Relaxed crystal structures

Sc3Ir3SiP2 (P-62m), relaxed in revTPSS:
{"group": "P-62m", "cell": {"a": 6.351, "c": 3.866}, "sites": [["Sc", "3f", 0.4262, 0, 0], ["Ir", "3g", 0.7529, 0, 0.5], ["Si", "1a", 0, 0, 0], ["P", "2d", "1/3", "2/3", 0.5]]}

Sc3Rh3SiS2 (P-62m), relaxed in r2SCAN:
{"group": "P-62m", "cell": {"a": 6.621, "c": 3.579}, "sites": [["Sc", "3f", 0.4143, 0, 0], ["Rh", "3g", 0.7478, 0, 0.5], ["Si", "1a", 0, 0, 0], ["S", "2d", "1/3", "2/3", 0.5]]}

Sc3Rh3P2S (P-62m), relaxed in r2SCAN:
{"group": "P-62m", "cell": {"a": 6.351, "c": 3.914}, "sites": [["Sc", "3f", 0.4041, 0, 0], ["Rh", "3g", 0.7429, 0, 0.5], ["S", "1a", 0, 0, 0], ["P", "2d", "1/3", "2/3", 0.5]]}

Sc3Pt3SiP2 (P-62m), relaxed in r2SCAN:
{"group": "P-62m", "cell": {"a": 6.529, "c": 3.854}, "sites": [["Sc", "3f", 0.4208, 0, 0], ["Pt", "3g", 0.7417, 0, 0.5], ["Si", "1a", 0, 0, 0], ["P", "2d", "1/3", "2/3", 0.5]]}

ScRhP (Pnma), relaxed in r2SCAN:
{"group": "Pnma", "cell": {"a": 6.426, "b": 3.855, "c": 7.308}, "sites": [["Sc", "4c", 0.0272, 0.25, 0.1809], ["Rh", "4c", 0.1526, 0.25, 0.5609], ["P", "4c", 0.269, 0.25, 0.8785]]}

ScRhP (P4/nmm), relaxed in r2SCAN:
{"group": "P4/nmm", "origin": 2, "cell": {"a": 3.833, "c": 6.387}, "sites": [["Sc", "2c", 0.25, 0.25, 0.668], ["Rh", "2a", 0.75, 0.25, 0], ["P", "2c", 0.25, 0.25, 0.2455]]}
